Relaxed structures from a DFT study of the etch step (*O)SiF3 + HF(g) → *OH + SiF4(g) (HF breaking the last Si-O back bond; once the site has reacted with 2 HF; the site also has a dative bond to *NH2) on amorphous Si2N2O with 1.7 NH2, 3.4 OH and 3.4 NH per nm²

They can include metastable forms, forms that only their symmetry keeps from distorting, and reference structures, such as a clean host or a free molecule. Many lattices were held, and may come from another functional. Learned potentials proposed many of the starting structures, and made any amorphous part.

A slab (4 F, 26 H, 38 N, 17 O and 35 Si atoms), relaxed in r2SCAN+rVV10 with the first 43 atoms held:
120
Lattice="10.922 0 0 0.0679 10.7905 0 0 0 27.5" pbc="T T F"
H 0.708 9.594 6
H 10.115 7.177 6.79
N 0.896 10.101 6.853
H 7.609 5.787 6.981
H 4.85 7.588 7.139
H 3.106 3.447 7.18
H 0.412 4.178 7.151
H 6.426 8.573 7.28
H 3.903 5.499 7.486
H 7.761 3.693 7.649
O 9.733 1.228 7.785
H 4.053 0.94 7.923
N 7.094 8.241 7.956
Si 10.594 10.637 7.956
N 2.712 3.195 8.079
Si 4.576 6.609 8.206
Si 7.427 6.565 8.23
Si 10.137 7.73 8.165
N 9.49 9.339 8.226
N 7.232 0.273 8.261
Si 1.631 9.395 8.302
H 3.095 9.39 8.338
N 7.762 3.069 8.437
Si 1.142 3.917 8.402
H 6.286 0.528 8.525
Si 8.35 1.501 8.583
N 0.922 7.84 8.628
Si 3.59 1.934 8.909
Si 7.85 9.495 8.861
N 6.018 6.035 9.082
N 8.939 6.819 9.06
N 0.775 10.541 9.269
N 3.588 7.161 9.469
O 0.424 2.97 9.571
N 1.164 5.246 9.554
Si 1.85 6.815 9.665
O 4.874 2.335 9.835
O 2.588 1.441 10.069
Si 8.107 3.356 10.133
N 8.503 1.684 10.305
N 9.365 4.446 10.44
Si 9.002 6.091 10.548
Si 0.161 4.258 10.594
Si 1.465 0.431 10.615
N 7.656 9.669 10.609
Si 6.156 5.459 10.716
N 6.689 3.831 10.952
Si 3.833 7.159 11.189
Si 7.767 0.548 11.265
Si 5.553 2.58 11.301
N 7.506 6.335 11.343
O 10.336 6.597 11.304
N 2.097 7.238 11.347
O 2.445 10.014 11.276
O 4.791 5.874 11.487
N 0.451 1.028 11.914
N 6.273 1.125 11.981
O 4.402 8.345 12.145
Si 1.813 8.755 12.08
N 0.146 9.093 12.129
O 4.574 3.398 12.276
Si 7.962 9.217 12.309
N 0.401 3.999 12.352
N 8.809 10.727 12.536
Si 10.418 7.626 12.577
Si 10.473 10.608 12.714
Si 0.878 2.402 12.885
Si 7.952 6.442 12.978
N 8.816 7.915 12.961
N 2.488 2.264 13.322
Si 5.913 0.17 13.445
N 6.626 9.321 13.389
Si 3.716 3.418 13.64
Si 10.618 5.061 13.617
N 8.895 5.152 13.643
N 0.337 6.668 13.712
N 2.336 8.588 13.72
Si 3.994 8.964 13.657
N 4.298 10.668 13.699
O 3.27 4.848 14.221
N 6.818 6.457 14.225
O 0.07 2.18 14.32
O 10.713 10.5 14.349
Si 3.289 1.142 14.387
O 6.622 0.906 14.735
O 6.866 3.614 14.731
Si 6.451 8.097 14.681
N 4.455 2.375 14.8
Si 1.433 7.539 14.76
Si 7.616 5.033 14.886
N 4.799 8.275 14.987
Si 0.401 0.876 15.266
Si 6.068 2.324 15.356
N 10.947 4.583 15.356
H 10.896 9.049 15.449
N 2.075 0.624 15.479
H 0.323 3.619 15.494
H 4.297 7.584 15.531
H 0.745 5.202 15.757
N 2.315 6.551 15.847
H 10.056 4.74 15.892
Si 3.311 5.138 15.942
F 4.939 5.159 15.92
O 0.554 8.385 15.853
O 7.444 8.386 15.953
H 2.369 10.682 16.145
F 2.489 3.78 16.291
H 7.47 9.298 16.258
N 8.281 5.204 16.453
O 10.609 1.01 16.709
H 9.649 1.063 16.738
H 8.356 6.168 16.77
H 2.17 6.931 16.779
N 6.406 2.279 17.02
H 7.854 4.65 17.189
H 6.188 1.422 17.512
H 6.117 3.069 17.593
F 3.474 5.408 17.645
H 4.85 5.004 18.26
F 5.692 4.702 18.598

A slab (4 F, 26 H, 38 N, 17 O and 35 Si atoms), relaxed in r2SCAN+rVV10 with the first 43 atoms held:
120
Lattice="10.922 0 0 0.0679 10.7905 0 0 0 27.5" pbc="T T F"
H 0.708 9.594 6
H 10.115 7.177 6.79
N 0.896 10.101 6.853
H 7.609 5.787 6.981
H 4.85 7.588 7.139
H 3.106 3.447 7.18
H 0.412 4.178 7.151
H 6.426 8.573 7.28
H 3.903 5.499 7.486
H 7.761 3.693 7.649
O 9.733 1.228 7.785
H 4.053 0.94 7.923
N 7.094 8.241 7.956
Si 10.594 10.637 7.956
N 2.712 3.195 8.079
Si 4.576 6.609 8.206
Si 7.427 6.565 8.23
Si 10.137 7.73 8.165
N 9.49 9.339 8.226
N 7.232 0.273 8.261
Si 1.631 9.395 8.302
H 3.095 9.39 8.338
N 7.762 3.069 8.437
Si 1.142 3.917 8.402
H 6.286 0.528 8.525
Si 8.35 1.501 8.583
N 0.922 7.84 8.628
Si 3.59 1.934 8.909
Si 7.85 9.495 8.861
N 6.018 6.035 9.082
N 8.939 6.819 9.06
N 0.775 10.541 9.269
N 3.588 7.161 9.469
O 0.424 2.97 9.571
N 1.164 5.246 9.554
Si 1.85 6.815 9.665
O 4.874 2.335 9.835
O 2.588 1.441 10.069
Si 8.107 3.356 10.133
N 8.503 1.684 10.305
N 9.365 4.446 10.44
Si 9.002 6.091 10.548
Si 0.161 4.258 10.594
Si 1.464 0.434 10.611
N 7.653 9.668 10.614
Si 6.158 5.462 10.719
N 6.688 3.832 10.954
Si 3.837 7.167 11.186
Si 7.763 0.549 11.265
Si 5.551 2.58 11.305
N 7.508 6.34 11.347
O 10.34 6.593 11.3
N 2.101 7.241 11.346
O 2.45 10.021 11.271
O 4.795 5.883 11.492
N 0.447 1.03 11.907
N 6.272 1.124 11.988
O 4.408 8.363 12.129
Si 1.814 8.762 12.069
N 0.146 9.095 12.1
O 4.566 3.401 12.277
N 0.408 3.997 12.349
Si 7.962 9.221 12.321
N 8.808 10.733 12.536
Si 10.424 7.631 12.563
Si 10.472 10.605 12.698
Si 0.873 2.396 12.885
Si 7.96 6.455 12.982
N 8.828 7.922 12.962
N 2.483 2.26 13.323
N 6.644 9.318 13.425
Si 5.93 0.17 13.466
Si 3.706 3.419 13.64
Si 10.631 5.069 13.604
N 8.912 5.158 13.627
Si 3.995 8.969 13.644
N 0.346 6.676 13.7
N 2.332 8.606 13.708
N 4.31 10.671 13.708
O 3.251 4.836 14.245
N 6.843 6.464 14.242
O 0.068 2.163 14.323
O 10.731 10.476 14.326
Si 3.29 1.14 14.388
O 6.862 3.611 14.627
O 6.634 0.935 14.737
Si 1.436 7.551 14.746
Si 6.442 8.103 14.724
N 4.443 2.382 14.805
Si 7.628 5.014 14.855
N 4.776 8.245 14.96
Si 0.4 0.846 15.257
Si 6.064 2.354 15.315
N 0.057 4.575 15.333
H 0.341 3.602 15.449
N 2.077 0.631 15.486
H 4.244 7.598 15.525
H 10.86 9.012 15.473
H 0.786 5.182 15.736
N 2.333 6.572 15.828
H 10.09 4.721 15.875
F 4.987 5.077 15.895
Si 3.361 5.183 15.948
O 0.558 8.376 15.857
O 7.322 8.476 16.051
H 2.375 10.699 16.16
F 2.571 3.864 16.442
N 8.284 5.062 16.435
H 9.643 0.757 16.711
O 10.588 0.936 16.694
H 2.187 6.963 16.756
H 8.289 5.966 16.895
H 6.87 8.203 16.864
N 6.387 2.393 16.995
H 7.923 4.351 17.065
H 6.405 1.5 17.468
H 5.834 3.044 17.542
F 3.632 5.633 17.62
H 4.927 6.436 17.851
F 5.714 6.981 17.944

A slab (3 F, 25 H, 38 N, 17 O and 35 Si atoms), relaxed in r2SCAN+rVV10 with the first 43 atoms held:
118
Lattice="10.922 0 0 0.0679 10.7905 0 0 0 27.5" pbc="T T F"
H 0.708 9.594 6
H 10.115 7.177 6.79
N 0.896 10.101 6.853
H 7.609 5.787 6.981
H 4.85 7.588 7.139
H 3.106 3.447 7.18
H 0.412 4.178 7.151
H 6.426 8.573 7.28
H 3.903 5.499 7.486
H 7.761 3.693 7.649
O 9.733 1.228 7.785
H 4.053 0.94 7.923
N 7.094 8.241 7.956
Si 10.594 10.637 7.956
N 2.712 3.195 8.079
Si 4.576 6.609 8.206
Si 7.427 6.565 8.23
Si 10.137 7.73 8.165
N 9.49 9.339 8.226
N 7.232 0.273 8.261
Si 1.631 9.395 8.302
H 3.095 9.39 8.338
N 7.762 3.069 8.437
Si 1.142 3.917 8.402
H 6.286 0.528 8.525
Si 8.35 1.501 8.583
N 0.922 7.84 8.628
Si 3.59 1.934 8.909
Si 7.85 9.495 8.861
N 6.018 6.035 9.082
N 8.939 6.819 9.06
N 0.775 10.541 9.269
N 3.588 7.161 9.469
O 0.424 2.97 9.571
N 1.164 5.246 9.554
Si 1.85 6.815 9.665
O 4.874 2.335 9.835
O 2.588 1.441 10.069
Si 8.107 3.356 10.133
N 8.503 1.684 10.305
N 9.365 4.446 10.44
Si 9.002 6.091 10.548
Si 0.161 4.258 10.594
Si 1.464 0.431 10.614
N 7.654 9.67 10.612
Si 6.156 5.459 10.717
N 6.69 3.831 10.952
Si 3.834 7.16 11.188
Si 7.766 0.55 11.268
Si 5.551 2.582 11.304
N 7.506 6.337 11.344
O 10.336 6.599 11.302
N 2.098 7.239 11.346
O 2.446 10.016 11.276
O 4.792 5.875 11.487
N 0.45 1.029 11.913
N 6.277 1.13 11.994
O 4.408 8.347 12.138
Si 1.814 8.757 12.079
N 0.147 9.095 12.127
O 4.57 3.402 12.273
N 0.404 4 12.348
Si 7.962 9.218 12.312
N 8.808 10.729 12.538
Si 10.42 7.628 12.575
Si 10.472 10.609 12.713
Si 0.879 2.402 12.882
Si 7.956 6.445 12.978
N 8.819 7.917 12.962
N 2.489 2.267 13.313
N 6.633 9.321 13.401
Si 5.92 0.169 13.457
Si 3.714 3.429 13.64
Si 10.625 5.063 13.61
N 8.902 5.152 13.633
N 0.341 6.669 13.706
N 2.34 8.588 13.715
Si 3.998 8.959 13.652
N 4.305 10.662 13.7
O 3.3 4.853 14.243
N 6.826 6.45 14.233
O 0.072 2.181 14.319
O 10.709 10.501 14.349
Si 3.288 1.139 14.371
O 6.866 3.599 14.665
Si 6.449 8.089 14.687
O 6.625 0.903 14.761
N 4.453 2.366 14.784
Si 1.443 7.532 14.757
Si 7.618 5.013 14.862
N 4.795 8.257 14.981
Si 0.407 0.874 15.26
Si 6.057 2.338 15.327
N 0.035 4.588 15.346
H 10.909 9.05 15.434
N 2.079 0.613 15.464
H 0.367 3.636 15.489
H 4.288 7.55 15.502
H 0.739 5.228 15.747
N 2.316 6.54 15.841
O 0.562 8.387 15.845
H 10.061 4.716 15.877
Si 3.291 5.101 15.999
F 4.93 5.074 16.004
O 7.432 8.379 15.968
H 2.367 10.64 16.095
F 2.443 3.721 16.228
H 7.46 9.295 16.26
N 8.268 5.113 16.441
H 9.656 1.014 16.726
O 10.618 1.003 16.707
H 8.311 6.041 16.849
H 2.162 6.917 16.774
N 6.36 2.383 17.012
H 7.911 4.441 17.112
H 6.218 1.519 17.519
H 5.862 3.119 17.503
F 3.349 5.331 17.65

A slab (26 H, 38 N, 17 O and 34 Si atoms), relaxed in r2SCAN+rVV10 with the first 43 atoms held:
115
Lattice="10.922 0 0 0.0679 10.7905 0 0 0 27.5" pbc="T T F"
H 0.708 9.594 6
H 10.115 7.177 6.79
N 0.896 10.101 6.853
H 7.609 5.787 6.981
H 4.85 7.588 7.139
H 3.106 3.447 7.18
H 0.412 4.178 7.151
H 6.426 8.573 7.28
H 3.903 5.499 7.486
H 7.761 3.693 7.649
O 9.733 1.228 7.785
H 4.053 0.94 7.923
N 7.094 8.241 7.956
Si 10.594 10.637 7.956
N 2.712 3.195 8.079
Si 4.576 6.609 8.206
Si 7.427 6.565 8.23
Si 10.137 7.73 8.165
N 9.49 9.339 8.226
N 7.232 0.273 8.261
Si 1.631 9.395 8.302
H 3.095 9.39 8.338
N 7.762 3.069 8.437
Si 1.142 3.917 8.402
H 6.286 0.528 8.525
Si 8.35 1.501 8.583
N 0.922 7.84 8.628
Si 3.59 1.934 8.909
Si 7.85 9.495 8.861
N 6.018 6.035 9.082
N 8.939 6.819 9.06
N 0.775 10.541 9.269
N 3.588 7.161 9.469
O 0.424 2.97 9.571
N 1.164 5.246 9.554
Si 1.85 6.815 9.665
O 4.874 2.335 9.835
O 2.588 1.441 10.069
Si 8.107 3.356 10.133
N 8.503 1.684 10.305
N 9.365 4.446 10.44
Si 9.002 6.091 10.548
Si 0.161 4.258 10.594
Si 1.463 0.433 10.615
N 7.664 9.653 10.613
Si 6.16 5.457 10.717
N 6.686 3.825 10.953
Si 3.833 7.2 11.181
Si 7.784 0.528 11.252
Si 5.587 2.536 11.277
O 10.325 6.611 11.306
N 2.105 7.246 11.349
O 2.442 10.01 11.271
N 7.505 6.323 11.354
O 4.791 5.894 11.507
N 0.468 1.032 11.92
N 6.281 1.087 11.944
Si 1.791 8.761 12.08
N 0.126 9.09 12.094
O 4.4 8.374 12.156
O 4.613 3.269 12.3
N 0.379 4.021 12.343
Si 7.956 9.223 12.334
N 8.814 10.731 12.536
Si 10.402 7.628 12.586
Si 10.478 10.603 12.702
Si 0.826 2.435 12.896
Si 7.94 6.428 12.999
N 8.795 7.911 12.98
Si 5.906 0.208 13.442
N 2.431 2.348 13.414
H 4.202 5.506 13.383
N 6.625 9.364 13.428
Si 3.738 3.407 13.632
Si 10.657 5.06 13.731
N 8.894 5.159 13.702
N 0.332 6.713 13.734
N 2.312 8.635 13.723
Si 3.97 9.022 13.663
N 4.278 10.741 13.728
O 3.561 4.996 13.909
N 6.774 6.464 14.228
O 10.886 2.122 14.277
O 10.719 10.432 14.33
Si 3.233 1.187 14.451
O 6.594 1.062 14.664
Si 6.436 8.125 14.71
Si 1.408 7.593 14.793
N 4.356 2.459 14.931
O 6.696 3.791 14.967
Si 7.657 5.102 14.959
N 4.776 8.305 14.973
Si 0.321 0.85 15.243
N 0.203 4.574 15.298
Si 5.997 2.38 15.418
N 2.006 0.653 15.516
H 2.978 5.895 15.462
H 4.221 7.666 15.539
H 0.169 3.614 15.59
H 10.811 8.994 15.574
H 0.999 5.069 15.682
N 2.411 6.659 15.805
O 0.564 8.405 15.939
O 7.362 8.446 16.015
H 2.277 10.659 16.129
H 7.83 7.668 16.362
H 9.317 5.416 16.504
N 8.298 5.461 16.499
H 9.537 0.885 16.667
O 10.498 0.951 16.675
H 2.229 6.661 16.796
N 6.346 2.134 17.069
H 7.937 4.961 17.301
H 6.299 1.183 17.409
H 5.979 2.767 17.764

A slab (26 H, 38 N, 17 O and 34 Si atoms), relaxed in r2SCAN+rVV10 with the first 43 atoms held:
115
Lattice="10.922 0 0 0.0679 10.7905 0 0 0 27.5" pbc="T T F"
H 0.708 9.594 6
H 10.115 7.177 6.79
N 0.896 10.101 6.853
H 7.609 5.787 6.981
H 4.85 7.588 7.139
H 3.106 3.447 7.18
H 0.412 4.178 7.151
H 6.426 8.573 7.28
H 3.903 5.499 7.486
H 7.761 3.693 7.649
O 9.733 1.228 7.785
H 4.053 0.94 7.923
N 7.094 8.241 7.956
Si 10.594 10.637 7.956
N 2.712 3.195 8.079
Si 4.576 6.609 8.206
Si 7.427 6.565 8.23
Si 10.137 7.73 8.165
N 9.49 9.339 8.226
N 7.232 0.273 8.261
Si 1.631 9.395 8.302
H 3.095 9.39 8.338
N 7.762 3.069 8.437
Si 1.142 3.917 8.402
H 6.286 0.528 8.525
Si 8.35 1.501 8.583
N 0.922 7.84 8.628
Si 3.59 1.934 8.909
Si 7.85 9.495 8.861
N 6.018 6.035 9.082
N 8.939 6.819 9.06
N 0.775 10.541 9.269
N 3.588 7.161 9.469
O 0.424 2.97 9.571
N 1.164 5.246 9.554
Si 1.85 6.815 9.665
O 4.874 2.335 9.835
O 2.588 1.441 10.069
Si 8.107 3.356 10.133
N 8.503 1.684 10.305
N 9.365 4.446 10.44
Si 9.002 6.091 10.548
Si 0.161 4.258 10.594
Si 1.465 0.431 10.615
N 7.664 9.659 10.61
Si 6.162 5.459 10.719
N 6.686 3.827 10.952
Si 3.83 7.194 11.18
Si 7.784 0.534 11.258
Si 5.585 2.542 11.277
O 10.325 6.613 11.306
N 2.103 7.242 11.349
O 2.442 10.005 11.266
N 7.507 6.325 11.36
O 4.792 5.893 11.508
N 0.473 1.029 11.923
N 6.283 1.097 11.957
Si 1.79 8.759 12.078
N 0.126 9.089 12.098
O 4.395 8.368 12.154
O 4.595 3.276 12.283
N 0.383 4.02 12.339
Si 7.959 9.219 12.32
N 8.813 10.729 12.539
Si 10.405 7.625 12.591
Si 10.48 10.603 12.707
Si 0.832 2.438 12.894
Si 7.957 6.429 13.005
N 8.799 7.917 12.979
Si 5.894 0.191 13.433
N 2.434 2.35 13.423
H 4.212 5.502 13.389
N 6.613 9.35 13.394
Si 3.747 3.403 13.634
Si 10.664 5.055 13.741
N 8.906 5.164 13.7
N 0.332 6.712 13.743
N 2.307 8.631 13.722
Si 3.961 9.013 13.658
N 4.267 10.728 13.712
O 3.586 4.99 13.93
N 6.792 6.469 14.245
O 10.882 2.121 14.267
O 10.711 10.436 14.339
Si 3.239 1.18 14.443
O 6.572 0.975 14.711
Si 6.428 8.121 14.678
O 6.803 3.695 14.775
Si 1.408 7.593 14.799
N 4.389 2.436 14.91
Si 7.646 5.079 14.946
N 4.774 8.296 14.968
Si 0.325 0.858 15.239
N 0.248 4.538 15.275
Si 6.043 2.379 15.374
N 2.01 0.644 15.508
H 2.951 5.881 15.473
H 4.221 7.646 15.525
H 0.272 3.585 15.578
H 10.809 8.99 15.576
H 0.919 5.129 15.748
N 2.418 6.67 15.813
O 0.574 8.418 15.943
O 7.404 8.437 15.961
H 2.271 10.629 16.097
H 7.458 9.366 16.206
N 8.006 5.33 16.587
O 10.506 0.989 16.674
H 9.548 1.094 16.661
H 8.22 6.298 16.808
H 2.226 6.669 16.803
N 6.456 2.328 17.026
H 8.72 4.735 16.989
H 6.548 3.219 17.496
H 6.028 1.648 17.638

A slab (26 H, 38 N, 17 O and 34 Si atoms), relaxed in r2SCAN+rVV10 with the first 43 atoms held:
115
Lattice="10.922 0 0 0.0679 10.7905 0 0 0 27.5" pbc="T T F"
H 0.708 9.594 6
H 10.115 7.177 6.79
N 0.896 10.101 6.853
H 7.609 5.787 6.981
H 4.85 7.588 7.139
H 3.106 3.447 7.18
H 0.412 4.178 7.151
H 6.426 8.573 7.28
H 3.903 5.499 7.486
H 7.761 3.693 7.649
O 9.733 1.228 7.785
H 4.053 0.94 7.923
N 7.094 8.241 7.956
Si 10.594 10.637 7.956
N 2.712 3.195 8.079
Si 4.576 6.609 8.206
Si 7.427 6.565 8.23
Si 10.137 7.73 8.165
N 9.49 9.339 8.226
N 7.232 0.273 8.261
Si 1.631 9.395 8.302
H 3.095 9.39 8.338
N 7.762 3.069 8.437
Si 1.142 3.917 8.402
H 6.286 0.528 8.525
Si 8.35 1.501 8.583
N 0.922 7.84 8.628
Si 3.59 1.934 8.909
Si 7.85 9.495 8.861
N 6.018 6.035 9.082
N 8.939 6.819 9.06
N 0.775 10.541 9.269
N 3.588 7.161 9.469
O 0.424 2.97 9.571
N 1.164 5.246 9.554
Si 1.85 6.815 9.665
O 4.874 2.335 9.835
O 2.588 1.441 10.069
Si 8.107 3.356 10.133
N 8.503 1.684 10.305
N 9.365 4.446 10.44
Si 9.002 6.091 10.548
Si 0.161 4.258 10.594
Si 1.465 0.431 10.615
N 7.668 9.654 10.609
Si 6.163 5.461 10.721
N 6.687 3.828 10.953
Si 3.83 7.191 11.183
Si 7.782 0.532 11.256
Si 5.583 2.543 11.278
O 10.32 6.622 11.307
N 2.101 7.244 11.349
O 2.441 10.006 11.27
N 7.51 6.328 11.363
O 4.793 5.892 11.507
N 0.469 1.027 11.92
N 6.277 1.089 11.945
Si 1.795 8.759 12.084
N 0.13 9.09 12.123
O 4.391 8.363 12.162
O 4.602 3.28 12.291
N 0.382 4.021 12.334
Si 7.958 9.214 12.318
N 8.811 10.725 12.538
Si 10.409 7.62 12.599
Si 10.476 10.609 12.711
Si 0.832 2.439 12.885
Si 7.958 6.427 13.009
N 8.803 7.919 13.001
Si 5.895 0.187 13.429
N 2.435 2.337 13.402
H 4.214 5.51 13.445
N 6.611 9.344 13.388
Si 3.735 3.406 13.632
Si 10.666 5.042 13.737
N 8.903 5.165 13.721
N 0.34 6.694 13.738
N 2.312 8.625 13.729
Si 3.968 9.004 13.672
N 4.27 10.72 13.725
O 3.553 4.989 13.93
O 10.864 2.138 14.245
N 6.786 6.472 14.235
Si 3.234 1.18 14.44
O 10.694 10.464 14.356
O 6.586 0.994 14.678
Si 6.427 8.129 14.688
O 6.754 3.708 14.772
Si 1.408 7.583 14.795
N 4.375 2.437 14.909
Si 7.613 5.076 14.947
N 4.774 8.283 14.985
Si 0.317 0.904 15.241
N 0.348 4.489 15.226
Si 6.029 2.368 15.36
H 10.948 9.136 15.439
N 1.996 0.666 15.507
H 2.835 5.819 15.531
H 4.22 7.61 15.515
H 0.031 3.655 15.684
N 2.403 6.68 15.839
H 8.245 8.782 15.795
H 0.65 5.205 15.869
O 0.529 8.435 15.887
O 7.34 8.521 15.995
H 2.255 10.673 16.126
N 7.937 5.283 16.592
O 10.491 1.044 16.672
H 9.528 1.077 16.656
H 2.199 6.715 16.826
H 8.308 6.164 16.917
N 6.453 2.257 17.01
H 8.27 4.503 17.141
H 6.258 1.384 17.482
H 6.215 3.033 17.612

A slab (26 H, 38 N, 17 O and 34 Si atoms), relaxed in r2SCAN+rVV10 with the first 43 atoms held:
115
Lattice="10.922 0 0 0.0679 10.7905 0 0 0 27.5" pbc="T T F"
H 0.708 9.594 6
H 10.115 7.177 6.79
N 0.896 10.101 6.853
H 7.608 5.787 6.981
H 4.85 7.588 7.139
H 3.106 3.447 7.18
H 0.412 4.178 7.15
H 6.426 8.573 7.28
H 3.903 5.499 7.486
H 7.761 3.693 7.649
O 9.733 1.228 7.785
H 4.053 0.94 7.923
N 7.094 8.241 7.956
Si 10.594 10.637 7.956
N 2.712 3.195 8.079
Si 4.576 6.609 8.206
Si 7.427 6.565 8.23
Si 10.137 7.73 8.165
N 9.49 9.339 8.226
N 7.232 0.273 8.261
Si 1.631 9.395 8.302
H 3.095 9.39 8.338
N 7.762 3.068 8.436
Si 1.142 3.917 8.402
H 6.286 0.528 8.525
Si 8.35 1.5 8.583
N 0.922 7.84 8.628
Si 3.59 1.934 8.909
Si 7.85 9.495 8.861
N 6.018 6.035 9.082
N 8.939 6.819 9.06
N 0.775 10.541 9.269
N 3.588 7.161 9.469
O 0.424 2.97 9.571
N 1.164 5.246 9.554
Si 1.85 6.815 9.665
O 4.874 2.335 9.835
O 2.588 1.441 10.069
Si 8.107 3.356 10.133
N 8.503 1.684 10.304
N 9.365 4.446 10.44
Si 9.002 6.091 10.548
Si 0.161 4.258 10.594
Si 1.464 0.431 10.614
N 7.665 9.659 10.61
Si 6.162 5.46 10.72
N 6.686 3.828 10.952
Si 3.83 7.193 11.18
Si 7.784 0.534 11.258
Si 5.583 2.544 11.278
O 10.324 6.614 11.308
N 2.102 7.243 11.349
O 2.441 10.006 11.266
N 7.509 6.324 11.363
O 4.793 5.893 11.508
N 0.47 1.029 11.92
N 6.282 1.098 11.958
Si 1.791 8.76 12.079
N 0.126 9.09 12.108
O 4.394 8.368 12.153
O 4.602 3.283 12.288
N 0.386 4.021 12.336
Si 7.959 9.218 12.321
N 8.812 10.729 12.54
Si 10.407 7.623 12.595
Si 10.478 10.606 12.71
Si 0.833 2.438 12.888
Si 7.961 6.428 13.007
N 8.801 7.917 12.983
Si 5.894 0.188 13.432
N 2.436 2.341 13.406
H 4.211 5.509 13.422
N 6.612 9.348 13.394
Si 3.737 3.407 13.631
Si 10.673 5.048 13.732
N 8.91 5.164 13.711
N 0.336 6.706 13.743
N 2.308 8.633 13.722
Si 3.964 9.009 13.66
N 4.268 10.724 13.716
O 3.562 4.992 13.927
N 6.795 6.466 14.245
O 10.873 2.131 14.253
O 10.704 10.451 14.346
Si 3.236 1.18 14.436
O 6.574 0.971 14.713
Si 6.426 8.118 14.679
O 6.791 3.693 14.788
Si 1.411 7.594 14.797
N 4.383 2.437 14.904
Si 7.637 5.075 14.948
N 4.772 8.286 14.967
Si 0.323 0.882 15.236
N 0.356 4.495 15.222
Si 6.032 2.37 15.371
N 2.005 0.653 15.504
H 2.855 5.838 15.497
H 4.212 7.631 15.516
H 10.831 9.027 15.532
H 0.074 3.639 15.66
N 2.431 6.696 15.826
H 0.622 5.212 15.879
O 0.555 8.422 15.925
O 7.408 8.441 15.957
H 2.26 10.634 16.09
H 7.487 9.377 16.169
H 9.539 1.101 16.647
N 7.979 5.312 16.589
O 10.499 1.029 16.669
H 2.185 6.682 16.805
H 8.337 6.221 16.856
N 6.44 2.291 17.028
H 8.421 4.572 17.116
H 6.084 1.519 17.575
H 6.346 3.15 17.556

A slab (26 H, 38 N, 17 O and 34 Si atoms), relaxed in r2SCAN+rVV10 with the first 43 atoms held:
115
Lattice="10.922 0 0 0.0679 10.7905 0 0 0 27.5" pbc="T T F"
H 0.708 9.594 6
H 10.115 7.177 6.79
N 0.896 10.101 6.853
H 7.609 5.787 6.981
H 4.85 7.588 7.139
H 3.106 3.447 7.18
H 0.412 4.178 7.151
H 6.426 8.573 7.28
H 3.903 5.499 7.486
H 7.761 3.693 7.649
O 9.733 1.228 7.785
H 4.053 0.94 7.923
N 7.094 8.241 7.956
Si 10.594 10.637 7.956
N 2.712 3.195 8.079
Si 4.576 6.609 8.206
Si 7.427 6.565 8.23
Si 10.137 7.73 8.165
N 9.49 9.339 8.226
N 7.232 0.273 8.261
Si 1.631 9.395 8.302
H 3.095 9.39 8.338
N 7.762 3.069 8.437
Si 1.142 3.917 8.402
H 6.286 0.528 8.525
Si 8.35 1.501 8.583
N 0.922 7.84 8.628
Si 3.59 1.934 8.909
Si 7.85 9.495 8.861
N 6.018 6.035 9.082
N 8.939 6.819 9.06
N 0.775 10.541 9.269
N 3.588 7.161 9.469
O 0.424 2.97 9.571
N 1.164 5.246 9.554
Si 1.85 6.815 9.665
O 4.874 2.335 9.835
O 2.588 1.441 10.069
Si 8.107 3.356 10.133
N 8.503 1.684 10.305
N 9.365 4.446 10.44
Si 9.002 6.091 10.548
Si 0.161 4.258 10.594
Si 1.466 0.43 10.614
N 7.665 9.664 10.612
Si 6.158 5.457 10.715
N 6.691 3.826 10.952
Si 3.83 7.157 11.196
Si 7.781 0.54 11.26
Si 5.578 2.554 11.28
O 10.326 6.612 11.302
N 2.096 7.237 11.35
O 2.442 10.011 11.278
N 7.505 6.327 11.357
O 4.795 5.874 11.478
N 0.464 1.027 11.917
N 6.28 1.103 11.958
Si 1.797 8.753 12.076
N 0.131 9.09 12.11
O 4.385 8.357 12.157
O 4.595 3.286 12.286
Si 7.96 9.226 12.315
N 0.378 4.013 12.352
N 8.814 10.734 12.542
Si 10.398 7.627 12.58
Si 10.48 10.604 12.709
Si 0.846 2.424 12.884
Si 7.939 6.44 13
N 8.796 7.922 12.973
Si 5.898 0.203 13.434
N 2.449 2.325 13.382
N 6.62 9.367 13.397
Si 3.72 3.451 13.617
Si 10.633 5.041 13.712
N 8.879 5.169 13.7
N 0.306 6.696 13.733
N 2.306 8.621 13.728
Si 3.965 8.991 13.662
O 3.488 5.012 13.812
N 4.284 10.708 13.752
O 10.915 2.134 14.276
N 6.806 6.501 14.265
O 10.715 10.453 14.349
Si 3.25 1.193 14.43
H 3.173 5.48 14.632
O 6.583 1.003 14.705
Si 6.434 8.149 14.678
Si 1.394 7.565 14.763
N 4.378 2.467 14.894
O 6.785 3.728 14.883
Si 7.634 5.11 14.963
N 4.759 8.241 14.977
Si 0.35 0.871 15.246
H 4.34 7.352 15.236
N 0.209 4.556 15.299
Si 6.014 2.381 15.385
N 2.029 0.655 15.509
H 0.067 3.59 15.545
H 10.911 9.061 15.535
N 2.363 6.463 15.692
H 1.778 5.642 15.901
O 0.588 8.401 15.921
H 10.595 5.122 15.958
O 7.392 8.538 15.958
H 7.689 9.454 15.954
H 2.306 10.653 16.108
N 8.106 5.377 16.562
H 2.692 6.86 16.566
O 10.525 1.002 16.681
H 9.568 1.109 16.66
H 8.263 6.312 16.909
N 6.373 2.221 17.054
H 8.093 4.666 17.274
H 6.132 1.341 17.491
H 6.085 2.976 17.663
